Relaxed crystal structures

SrAu2Cd5 (Immm), relaxed in r2SCAN:
{"group": "Immm", "cell": {"a": 4.217, "b": 8.418, "c": 10.623}, "sites": [["Sr", "2a", 0, 0, 0], ["Au", "4j", 0.5, 0, 0.2349], ["Cd", "2d", 0.5, 0, 0.5], ["Cd", "8l", 0, 0.19, 0.3535]]}

BaAu2Cd5 (Immm), relaxed in r2SCAN:
{"group": "Immm", "cell": {"a": 4.444, "b": 8.229, "c": 10.784}, "sites": [["Ba", "2a", 0, 0, 0], ["Au", "4j", 0.5, 0, 0.2423], ["Cd", "2d", 0.5, 0, 0.5], ["Cd", "8l", 0, 0.1852, 0.3519]]}

BaAg2In5 (Immm), relaxed in r2SCAN:
{"group": "Immm", "cell": {"a": 4.572, "b": 8.117, "c": 11.194}, "sites": [["Ba", "2a", 0, 0, 0], ["Ag", "4j", 0.5, 0, 0.251], ["In", "2d", 0.5, 0, 0.5], ["In", "8l", 0, 0.1902, 0.3541]]}

CaAu2Cd5 (Immm), relaxed in r2SCAN:
{"group": "Immm", "cell": {"a": 3.841, "b": 8.702, "c": 10.704}, "sites": [["Ca", "2a", 0, 0, 0], ["Au", "4j", 0.5, 0, 0.2311], ["Cd", "2d", 0.5, 0, 0.5], ["Cd", "8l", 0, 0.2015, 0.3585]]}

CaAu2Cd5 (Immm), relaxed in PBEsol:
{"group": "Immm", "cell": {"a": 3.678, "b": 8.733, "c": 10.699}, "sites": [["Ca", "2a", 0, 0, 0], ["Au", "4j", 0.5, 0, 0.2325], ["Cd", "2d", 0.5, 0, 0.5], ["Cd", "8l", 0, 0.2054, 0.3598]]}
